Relaxed structures from a DFT study of an O vacancy near the interface of amorphous HfO2 on amorphous In3GaZn2O8

They can include metastable forms and reference structures, such as a clean host or a free molecule. Learned potentials proposed many of the starting structures, and made any amorphous part.

A reaction's end (Ga10H2Hf40In30O159Zn20, charge +2), relaxed in r2SCAN:
261
Lattice="11 0 0 0 11 0 0 0 26.6804" pbc="T T T"
O 4.328 5.758 0.331
In 1.711 9.265 0.258
O 5.061 0.018 0.509
Ga 0.828 4.09 0.74
O 3.459 8.274 0.728
In 9.625 1.838 0.942
O 10.499 5.402 0.904
Zn 5.046 1.884 1.07
O 0.391 7.797 1.125
O 6.992 5.308 1.419
Zn 6.893 7.396 1.42
O 7.409 9.66 1.475
O 8.842 7.344 1.587
In 9.605 9.39 1.785
O 0.567 2.621 1.906
O 0.691 10.225 1.902
In 1.871 0.967 1.975
O 1.929 5.055 1.986
In 4.854 9.514 1.952
In 3.646 6.518 2.115
Zn 7.208 0.434 2.241
In 8.869 5.264 2.328
O 3.558 2.174 2.413
Zn 5.895 4.125 2.424
Ga 0.719 6.46 2.399
O 9.226 0.409 2.457
O 6.405 2.282 2.495
O 9.135 3.205 2.768
O 5.378 7.618 2.763
O 3.124 10.426 2.931
Zn 3.009 3.811 3.287
O 2.098 7.337 3.305
O 4.59 5.025 3.468
O 5.781 10.721 3.529
O 10.501 5.903 3.663
In 1.537 9.255 3.686
Zn 4.246 0.88 3.807
Zn 7.725 2.448 3.937
O 10.26 9.089 3.892
In 10.98 3.415 3.977
O 0.69 1.298 4.242
O 7.887 5.618 4.243
In 9.952 0.141 4.473
In 5.772 6.569 4.649
In 9.234 7.373 4.656
O 1.851 3.924 4.806
O 8.009 0.701 4.904
O 7.28 8.083 4.898
In 6.646 9.946 5.283
O 3.518 1.359 5.484
O 7.044 3.1 5.669
O 9.787 3.663 5.663
O 3.844 6.906 5.671
O 1.867 9.323 5.749
Ga 8.086 4.656 5.86
In 1.552 1.18 6.187
In 2.616 5.262 6.202
O 6.311 5.503 6.368
O 4.774 9.708 6.352
O 10.669 0.051 6.487
Ga 3.369 8.472 6.496
O 9.896 7.909 6.558
Ga 4.272 0.416 6.879
In 7.661 1.436 6.893
Zn 5.497 3.576 6.853
Zn 0.302 9.172 6.912
O 7.532 10.357 7.158
O 5.603 1.541 7.431
O 3.825 4.212 7.493
O 8.789 5.302 7.492
O 1.021 5.527 7.472
In 10.588 3.974 7.659
O 2.758 0.303 7.906
O 0.863 2.241 7.911
Ga 9.144 7.043 7.948
O 9.071 2.295 8.102
Zn 6.387 6.052 8.159
O 2.869 8.081 8.241
In 10.358 0.589 8.524
O 6.345 4.054 8.819
O 7.537 7.58 8.798
O 0.468 9.742 8.818
Zn 1.502 6.714 8.946
In 7.07 9.737 9.038
Zn 2.187 1.882 9.304
O 10.396 6.991 9.317
Zn 5.463 1.294 9.418
In 4.322 4.434 9.532
In 2.595 9.757 9.471
O 5.053 10.314 9.669
O 7.318 1.08 9.762
In 8.03 3.308 9.752
O 10.079 4.184 9.798
O 5.324 6.417 9.834
O 9.05 9.95 9.806
O 4.02 2.407 9.876
O 2.685 5.656 10.213
Ga 10.531 8.761 10.23
O 10.515 1.143 10.506
O 1.345 8.034 10.649
O 2.374 0.394 10.741
Ga 9.831 5.833 10.78
In 7.068 6.957 10.963
In 3.848 7.142 11.133
O 1.698 2.946 11.166
O 8.046 5.155 11.18
In 8.654 0.533 11.279
O 6.615 9.071 11.332
O 9.137 7.587 11.394
In 10.653 2.988 11.58
O 3.551 9.095 11.649
Ga 5.039 10.207 11.606
O 8.534 2.615 11.772
Zn 0.838 0.35 11.88
In 3.548 1.969 11.914
H 7.324 9.407 11.903
O 4.098 4.105 12.047
In 2.056 4.793 12.078
O 10.864 9.638 12.122
O 5.436 0.95 12.249
O 10.9 5.178 12.182
O 5.546 6.75 12.567
In 1.514 8.336 12.724
H 8.211 10.506 12.712
Zn 8.045 4.111 12.928
O 2.729 6.575 13.118
O 10.83 1.464 13.151
In 9.408 8.591 13.203
Ga 5.03 5.091 13.257
O 2.627 0.971 13.537
O 5.247 9.935 13.679
O 6.368 3.966 13.798
O 1.299 3.879 13.937
O 10.938 7.381 13.862
Zn 5.914 8.098 13.994
O 7.809 7.9 14.181
Hf 6.179 0.646 14.277
O 9.188 4.569 14.405
Hf 0.019 5.471 14.406
Zn 3.379 10.36 14.368
O 2.289 8.751 14.646
Hf 1.227 1.993 14.699
Zn 9.839 0.741 14.774
O 4.349 5.317 14.987
O 8.028 0.462 15.073
O 4.999 1.982 15.141
Hf 3.15 7.003 15.367
O 0.514 10.926 15.366
Zn 8.294 6.726 15.605
O 4.915 8.012 15.649
O 10.459 2.446 15.651
Hf 5.764 3.937 15.805
O 1.526 5.864 15.844
O 10.003 5.939 16.235
O 5.89 10.867 16.205
O 2.435 2.359 16.269
O 7.438 2.752 16.279
O 3.122 10.707 16.292
Hf 9.212 3.844 16.437
O 6.942 5.457 16.365
Hf 1.363 9.721 16.709
Hf 4.28 1.207 16.953
O 7.609 7.948 17.054
Hf 7.738 0.896 17.228
Hf 5.79 8.969 17.214
O 2.49 7.855 17.252
O 10.783 8.296 17.349
O 4.639 3.431 17.378
O 9.438 10.704 17.549
O 0.103 4.121 17.587
Hf 0.632 6.417 17.657
Hf 1.98 3.342 17.931
O 9.178 2.092 18.185
O 8.582 4.66 18.19
O 5.965 1.319 18.334
Hf 9.024 8.83 18.314
Hf 7.059 6.057 18.357
O 5.284 7.438 18.421
O 4.477 9.976 18.503
O 7.211 10.055 18.497
O 1.26 10.693 18.456
O 3.333 1.914 18.713
O 2.159 5.21 18.713
O 0.853 2.15 19.111
Hf 10.438 0.59 19.195
Hf 10.008 3.698 19.431
O 5.948 4.872 19.353
Hf 3.593 8.195 19.411
Hf 5.229 3.047 19.477
O 10.653 5.896 19.481
O 8.332 7.22 19.481
O 1.474 7.753 19.725
O 9.989 9.541 19.946
Hf 5.892 10.753 20.044
Hf 2.464 0.708 20.126
O 6.805 2.483 20.53
Hf 1.5 5.807 20.643
O 4.497 1.067 20.739
O 9.782 1.962 20.664
O 8.672 4.533 20.706
O 3.603 6.61 20.654
O 2.686 9.744 20.736
O 5.048 9.076 20.89
O 0.588 0.214 20.986
O 0.444 4.015 21.022
O 4.244 3.721 21.14
Hf 9.273 6.367 21.146
Hf 0.673 9.102 21.189
O 7.32 10.678 21.381
O 2.258 1.95 21.733
O 0.081 7.007 21.861
Hf 7.484 3.517 22.022
Hf 0.259 2.16 22.086
O 8.013 7.63 22.09
Hf 4.374 5.521 22.227
O 6.386 5.225 22.389
O 2.233 5.657 22.53
Hf 3.882 9.157 22.605
Hf 4.131 2.177 22.661
Hf 8.183 9.544 22.672
O 1.938 8.588 22.811
O 10.199 9.418 22.776
O 4.177 0.054 23.115
O 8.837 5.366 23.068
O 6.177 2.381 23.258
O 8.914 2.614 23.26
O 4.778 7.392 23.267
O 4.018 4.077 23.627
O 0.578 0.69 23.711
O 0.433 3.271 23.806
Hf 7.244 6.602 23.808
Hf 1.34 6.888 23.833
O 7.251 8.659 24.267
O 8.604 10.928 24.252
Hf 9.723 4.217 24.54
O 3.203 1.854 24.559
Hf 7.517 1.71 24.676
Hf 10.497 10.259 24.686
O 6.123 0.2 24.917
O 10.917 5.924 24.894
O 3.724 9.215 24.856
O 5.741 5.813 24.999
O 2.789 6.32 25.051
O 0.573 8.514 25.235
Hf 4.116 0.136 25.262
Hf 1.165 1.907 25.258
O 8.032 3.523 25.465
O 8.394 6.274 25.488
Hf 3.849 4.329 25.602
Hf 4.471 7.397 25.599
Hf 7.268 9.901 26.079
O 10.838 0.572 26.192
O 10.589 3.132 26.189
O 9.275 9.156 26.212
O 2.159 3.518 26.28
Zn 6.754 4.696 26.293
O 5.285 3.165 26.354
Hf 10.019 7.122 26.351
O 2.376 0.325 26.507
O 7.918 0.977 26.64
O 6.025 8.305 26.564

A reaction's end (Ga10H2Hf40In30O159Zn20, charge +2), relaxed in HSE06:
261
Lattice="11 0 0 0 11 0 0 0 26.6804" pbc="T T T"
O 4.325 5.78 0.335
In 1.709 9.246 0.262
O 5.055 0.016 0.526
Ga 0.82 4.075 0.744
O 3.464 8.286 0.725
In 9.632 1.821 0.946
O 10.493 5.387 0.904
Zn 5.056 1.877 1.101
O 0.4 7.78 1.118
O 7.015 5.303 1.424
Zn 6.893 7.39 1.427
O 7.42 9.665 1.474
O 8.848 7.348 1.584
In 9.601 9.393 1.782
In 1.885 0.943 1.939
O 0.585 2.592 1.902
O 0.684 10.212 1.89
O 1.929 5.06 1.962
In 4.843 9.514 1.961
In 3.648 6.527 2.115
Zn 7.197 0.409 2.294
In 8.882 5.25 2.333
O 3.551 2.145 2.426
Zn 5.917 4.13 2.435
Ga 0.72 6.451 2.396
O 9.221 0.407 2.462
O 6.424 2.28 2.514
O 9.159 3.197 2.768
O 5.368 7.623 2.766
O 3.103 10.409 2.916
Zn 3.012 3.812 3.243
O 2.099 7.343 3.28
O 4.592 5.033 3.456
O 10.482 5.939 3.645
O 5.753 10.698 3.554
In 1.521 9.245 3.668
Zn 4.2 0.847 3.837
O 10.245 9.095 3.881
Zn 7.745 2.435 3.958
In 10.995 3.354 3.981
O 7.878 5.609 4.234
O 0.664 1.274 4.272
In 9.925 0.132 4.472
In 9.204 7.377 4.615
O 1.851 3.951 4.749
In 5.752 6.567 4.663
O 7.986 0.664 4.925
O 7.257 8.079 4.882
In 6.61 9.921 5.314
O 3.464 1.303 5.513
O 9.787 3.641 5.631
O 7.053 3.081 5.687
O 3.815 6.897 5.685
O 1.844 9.322 5.723
Ga 8.081 4.636 5.838
In 1.515 1.071 6.213
In 2.627 5.218 6.176
O 6.317 5.506 6.366
O 4.73 9.688 6.351
O 10.607 0.034 6.479
O 9.886 7.845 6.512
Ga 3.326 8.463 6.51
Zn 0.248 9.157 6.843
Ga 4.25 0.391 6.911
In 7.63 1.401 6.914
Zn 5.507 3.582 6.889
O 7.436 10.339 7.202
O 5.571 1.549 7.405
O 1.025 5.436 7.428
O 3.841 4.268 7.523
O 8.794 5.237 7.469
In 10.573 3.914 7.623
O 2.733 0.272 7.928
O 0.834 2.19 7.909
Ga 9.161 6.965 7.901
O 9.065 2.262 8.087
Zn 6.408 6.027 8.181
O 2.801 8.089 8.256
In 10.324 0.562 8.541
O 0.442 9.727 8.717
O 6.343 4.054 8.84
Zn 1.527 6.655 8.846
O 7.597 7.531 8.778
In 7.028 9.665 9.085
O 10.461 6.933 9.245
Zn 2.183 1.877 9.289
Zn 5.437 1.302 9.396
In 2.544 9.758 9.523
In 4.318 4.468 9.562
O 5.013 10.367 9.609
O 7.299 1.162 9.746
In 8.028 3.311 9.733
O 9.06 9.988 9.74
O 10.05 4.191 9.771
O 4.002 2.44 9.867
O 5.343 6.395 9.859
Ga 10.453 8.712 10.034
O 2.666 5.774 10.246
O 10.452 1.081 10.553
O 2.303 0.424 10.748
Ga 9.857 5.851 10.778
O 1.15 8.346 10.777
In 7.095 7.073 10.985
O 1.698 2.983 11.155
O 8.079 5.283 11.21
In 3.926 7.165 11.179
O 6.674 9.089 11.206
In 8.527 0.523 11.258
O 9.29 7.684 11.319
In 10.648 2.985 11.494
Ga 5.152 10.13 11.536
O 3.573 9.106 11.585
O 8.537 2.661 11.737
Zn 0.775 0.335 11.9
In 3.537 1.926 11.877
O 4.09 4.116 12.028
In 2.064 4.82 12.059
O 5.418 0.903 12.235
O 10.917 5.156 12.167
O 5.546 6.737 12.588
In 1.444 8.324 12.805
H 8.225 10.659 12.771
Zn 8.071 4.154 12.907
O 10.98 9.874 12.912
O 2.72 6.615 13.137
O 10.897 1.636 13.171
Ga 5.046 5.068 13.247
In 9.355 8.646 13.154
O 2.644 1.006 13.565
O 5.239 9.915 13.7
O 6.394 3.968 13.786
O 10.848 7.331 13.84
O 1.408 3.976 13.957
Zn 5.944 8.107 13.983
O 7.826 7.857 14.148
Hf 6.19 0.605 14.247
O 9.214 4.529 14.424
Hf 0.012 5.476 14.41
H 0.419 10.368 14.449
Zn 3.39 10.361 14.37
Zn 9.767 1 14.639
Hf 1.307 2.134 14.659
O 2.281 8.754 14.709
O 4.366 5.292 14.978
O 8.042 0.476 15.088
O 5.048 1.962 15.13
Hf 3.174 6.978 15.347
O 0.453 10.838 15.319
Zn 8.307 6.726 15.598
O 10.557 2.473 15.686
O 4.927 7.989 15.654
Hf 5.809 3.921 15.791
O 1.527 5.902 15.855
O 5.913 10.854 16.212
O 2.467 2.387 16.287
O 7.479 2.747 16.293
O 10.011 5.919 16.252
O 3.111 10.74 16.3
O 6.971 5.441 16.375
Hf 9.239 3.842 16.47
Hf 1.457 9.63 16.788
Hf 4.32 1.221 16.95
O 7.631 7.938 17.06
Hf 7.758 0.879 17.227
Hf 5.805 8.952 17.212
O 2.521 7.878 17.274
O 4.708 3.39 17.37
O 10.809 8.277 17.377
O 0.12 4.124 17.623
O 9.449 10.697 17.581
Hf 0.622 6.38 17.671
Hf 1.99 3.326 17.96
O 9.214 2.087 18.182
O 8.607 4.656 18.209
O 5.991 1.296 18.349
Hf 9.039 8.822 18.329
Hf 7.077 6.049 18.362
O 5.315 7.428 18.433
O 4.497 9.947 18.51
O 7.222 10.033 18.497
O 1.288 10.665 18.468
O 3.364 1.918 18.722
O 2.169 5.202 18.714
O 0.881 2.117 19.118
Hf 10.456 0.578 19.211
O 5.967 4.857 19.343
Hf 5.263 3.032 19.489
Hf 10.018 3.685 19.455
O 10.671 5.893 19.507
O 8.35 7.212 19.491
Hf 3.642 8.176 19.457
O 1.516 7.746 19.758
O 10.017 9.532 19.953
Hf 5.902 10.73 20.04
Hf 2.489 0.702 20.133
O 6.831 2.484 20.545
O 4.517 1.048 20.743
O 9.81 1.948 20.671
O 8.69 4.525 20.724
Hf 1.519 5.804 20.655
O 3.625 6.57 20.665
O 2.707 9.742 20.757
O 5.054 9.052 20.902
O 0.615 0.205 20.989
O 0.471 3.998 21.016
O 4.287 3.705 21.164
Hf 9.288 6.359 21.159
Hf 0.697 9.095 21.201
O 7.33 10.645 21.371
O 2.282 1.94 21.737
O 0.099 6.997 21.873
Hf 7.488 3.525 22.042
Hf 0.287 2.151 22.09
O 8.034 7.619 22.105
Hf 4.381 5.508 22.259
O 6.396 5.231 22.405
O 2.243 5.651 22.541
Hf 3.892 9.157 22.627
Hf 4.152 2.165 22.676
Hf 8.198 9.534 22.675
O 1.952 8.579 22.821
O 10.213 9.41 22.782
O 4.201 0.051 23.13
O 8.841 5.355 23.072
O 6.192 2.376 23.27
O 8.914 2.616 23.27
O 4.785 7.389 23.275
O 4.027 4.059 23.649
O 0.585 0.687 23.712
O 0.429 3.26 23.811
Hf 7.254 6.599 23.818
Hf 1.345 6.883 23.841
O 8.617 10.916 24.245
O 7.269 8.655 24.27
O 3.208 1.835 24.569
Hf 9.722 4.217 24.555
Hf 7.538 1.698 24.677
Hf 10.508 10.254 24.689
O 6.136 0.201 24.938
O 10.925 5.921 24.902
O 3.74 9.213 24.853
O 5.746 5.817 25.009
O 2.803 6.318 25.049
O 0.584 8.514 25.238
Hf 4.126 0.129 25.277
Hf 1.169 1.905 25.256
O 8.028 3.516 25.463
O 8.412 6.254 25.482
Hf 3.84 4.345 25.619
Hf 4.482 7.402 25.608
Hf 7.285 9.899 26.085
O 10.848 0.571 26.186
O 10.585 3.12 26.197
O 9.291 9.153 26.215
O 2.15 3.517 26.276
Zn 6.751 4.683 26.302
O 5.257 3.196 26.412
Hf 10.02 7.114 26.365
O 2.376 0.3 26.508
O 7.948 0.969 26.625
O 6.039 8.306 26.563

A reaction's end (Ga10H2Hf40In30O159Zn20, charge +2), relaxed in HSE06:
261
Lattice="11 0 0 0 11 0 0 0 26.6804" pbc="T T T"
O 4.318 5.793 0.331
In 1.704 9.255 0.262
O 5.046 0.031 0.531
Ga 0.814 4.083 0.747
O 3.459 8.294 0.725
O 10.492 5.398 0.908
In 9.63 1.826 0.952
Zn 5.049 1.892 1.097
O 0.396 7.79 1.115
O 7.016 5.311 1.424
Zn 6.893 7.4 1.42
O 7.423 9.668 1.465
O 8.847 7.354 1.575
In 9.599 9.398 1.787
In 1.88 0.952 1.937
O 0.575 2.598 1.9
O 0.682 10.221 1.896
O 1.925 5.061 1.97
In 4.842 9.518 1.956
In 3.65 6.531 2.117
Zn 7.197 0.423 2.262
In 8.88 5.264 2.34
O 3.542 2.162 2.416
Zn 5.92 4.131 2.427
Ga 0.72 6.46 2.391
O 9.214 0.413 2.473
O 6.41 2.28 2.535
O 9.148 3.206 2.781
O 5.373 7.628 2.762
O 3.105 10.418 2.913
Zn 3.011 3.823 3.259
O 2.101 7.351 3.273
O 4.597 5.035 3.447
O 5.773 10.702 3.543
O 10.49 5.948 3.647
In 1.525 9.251 3.671
Zn 4.231 0.863 3.797
O 10.248 9.098 3.884
Zn 7.741 2.425 3.979
In 10.988 3.381 3.977
O 7.895 5.618 4.247
O 0.646 1.298 4.266
In 9.931 0.129 4.484
In 5.772 6.572 4.648
In 9.225 7.382 4.643
O 1.849 3.947 4.77
O 7.276 8.09 4.876
O 8.007 0.671 4.968
In 6.637 9.934 5.306
O 3.471 1.307 5.467
O 9.815 3.694 5.645
O 7.084 3.083 5.715
O 3.83 6.878 5.663
O 1.853 9.289 5.725
Ga 8.099 4.649 5.858
In 1.54 1.127 6.176
In 2.615 5.234 6.194
O 4.745 9.678 6.316
O 6.329 5.517 6.353
O 10.68 0.007 6.478
O 9.902 7.862 6.543
Ga 3.349 8.445 6.479
Zn 5.509 3.584 6.85
Ga 4.243 0.376 6.851
Zn 0.303 9.135 6.912
In 7.627 1.398 6.976
O 7.432 10.328 7.218
O 5.55 1.536 7.363
O 3.841 4.239 7.493
O 8.8 5.249 7.509
O 1.039 5.477 7.475
In 10.602 3.941 7.632
O 2.754 0.267 7.912
O 0.886 2.218 7.884
Ga 9.19 6.983 7.94
O 9.12 2.265 8.074
Zn 6.391 6.042 8.163
O 2.845 8.083 8.226
In 10.428 0.593 8.488
O 6.329 4.082 8.797
O 7.588 7.515 8.784
O 0.457 9.728 8.82
Zn 1.532 6.69 8.937
In 7.026 9.578 9.068
Zn 5.377 1.243 9.337
Zn 2.185 1.869 9.311
O 10.452 6.961 9.294
In 4.327 4.442 9.528
In 2.618 9.735 9.494
O 7.247 1.302 9.614
O 5.062 10.309 9.647
In 8.033 3.396 9.699
O 10.076 4.153 9.787
O 9.03 9.971 9.767
O 4.007 2.418 9.873
O 5.347 6.419 9.86
O 2.708 5.667 10.237
Ga 10.532 8.748 10.222
O 10.507 1.116 10.487
O 2.346 0.371 10.744
O 1.346 8.087 10.67
Ga 9.853 5.791 10.76
In 8.54 0.606 10.989
In 7.082 7.043 10.997
O 1.698 2.919 11.162
O 8.042 5.189 11.176
In 3.897 7.122 11.175
O 9.219 7.542 11.323
O 6.786 9.133 11.301
In 10.657 2.945 11.577
O 3.628 9.079 11.629
Ga 5.209 10.099 11.595
O 8.533 2.585 11.739
Zn 0.795 0.309 11.865
In 3.575 1.909 11.884
O 4.105 4.067 12.057
In 2.077 4.755 12.069
O 5.508 0.9 12.237
O 10.908 5.109 12.171
O 10.803 9.598 12.183
O 5.575 6.723 12.598
In 1.525 8.304 12.72
H 9.219 10.682 12.745
Zn 8.032 4.088 12.909
H 8.492 10.778 13.001
O 2.755 6.552 13.103
O 10.873 1.458 13.165
In 9.427 8.368 13.169
Ga 5.035 5.061 13.262
O 2.7 0.971 13.544
O 5.27 9.933 13.719
O 6.365 3.929 13.81
O 0 7.277 13.841
O 1.355 3.85 13.927
Zn 5.948 8.106 13.992
O 7.841 7.895 14.23
Hf 6.138 0.674 14.283
O 9.174 4.549 14.402
Hf 0.037 5.375 14.408
Zn 3.4 10.324 14.365
O 2.283 8.737 14.621
Hf 1.283 1.958 14.686
Zn 9.856 0.802 14.861
O 8.014 0.481 14.971
O 4.359 5.303 14.992
O 4.973 1.989 15.178
Hf 3.144 6.987 15.356
O 0.536 10.954 15.398
O 10.512 2.506 15.641
Zn 8.298 6.701 15.645
O 4.909 7.997 15.65
Hf 5.755 3.931 15.818
O 1.539 5.82 15.845
O 10.018 5.907 16.226
O 5.914 10.886 16.237
O 2.442 2.343 16.295
O 7.434 2.728 16.284
O 3.139 10.687 16.296
O 6.943 5.437 16.389
Hf 9.204 3.832 16.455
Hf 1.376 9.716 16.724
Hf 4.269 1.207 16.98
O 7.596 7.938 17.077
Hf 7.704 0.89 17.238
O 2.451 7.843 17.214
Hf 5.775 8.963 17.215
O 4.655 3.417 17.399
O 10.768 8.291 17.352
O 9.406 10.71 17.545
O 0.096 4.122 17.614
Hf 0.629 6.407 17.639
Hf 1.967 3.341 17.939
O 9.184 2.097 18.169
O 8.587 4.668 18.198
Hf 9.016 8.832 18.324
O 5.965 1.316 18.367
Hf 7.057 6.056 18.376
O 5.28 7.445 18.434
O 4.474 9.97 18.516
O 7.196 10.046 18.506
O 1.254 10.694 18.46
O 3.331 1.929 18.734
O 2.15 5.21 18.714
O 0.855 2.146 19.12
Hf 10.435 0.597 19.192
Hf 10.005 3.704 19.442
O 5.943 4.873 19.361
Hf 5.228 3.05 19.501
O 10.661 5.913 19.488
O 8.333 7.225 19.494
Hf 3.617 8.199 19.463
O 1.502 7.768 19.749
O 9.995 9.555 19.938
Hf 2.455 0.722 20.142
Hf 5.878 10.749 20.05
O 6.802 2.498 20.552
Hf 1.501 5.818 20.642
O 9.784 1.966 20.657
O 8.666 4.541 20.709
O 3.607 6.591 20.665
O 4.49 1.066 20.752
O 2.681 9.765 20.761
O 5.027 9.067 20.904
O 0.582 0.225 20.985
O 0.436 4.022 21.022
Hf 9.279 6.367 21.149
O 4.253 3.722 21.17
Hf 0.675 9.112 21.194
O 7.304 10.656 21.384
O 2.254 1.956 21.748
O 0.085 7.017 21.863
Hf 7.478 3.537 22.04
Hf 0.253 2.169 22.088
O 8.027 7.627 22.105
Hf 4.363 5.525 22.258
O 6.379 5.241 22.407
O 2.225 5.662 22.533
Hf 3.869 9.172 22.631
Hf 4.132 2.181 22.679
Hf 8.182 9.542 22.678
O 1.931 8.595 22.819
O 10.197 9.425 22.778
O 4.185 0.065 23.135
O 8.831 5.358 23.065
O 6.179 2.389 23.273
O 8.908 2.621 23.265
O 4.761 7.405 23.275
O 0.566 0.7 23.71
O 4.014 4.076 23.651
O 0.416 3.274 23.812
Hf 7.25 6.602 23.815
Hf 1.335 6.893 23.836
O 7.258 8.658 24.27
O 8.603 10.921 24.252
O 3.197 1.849 24.575
Hf 9.711 4.23 24.555
Hf 7.526 1.709 24.675
Hf 10.5 10.263 24.688
O 6.126 0.21 24.941
O 10.917 5.932 24.899
O 3.724 9.227 24.856
O 5.74 5.834 25.007
O 2.792 6.329 25.047
O 0.577 8.524 25.237
Hf 4.117 0.142 25.279
Hf 1.154 1.918 25.253
O 8.014 3.526 25.455
O 8.409 6.256 25.478
Hf 3.829 4.357 25.62
Hf 4.473 7.414 25.605
Hf 7.283 9.906 26.079
O 10.838 0.579 26.186
O 10.572 3.13 26.198
O 9.286 9.159 26.211
O 2.139 3.528 26.274
Zn 6.745 4.699 26.299
O 5.252 3.212 26.414
Hf 10.015 7.124 26.363
O 2.366 0.31 26.509
O 7.936 0.983 26.634
O 6.028 8.322 26.564
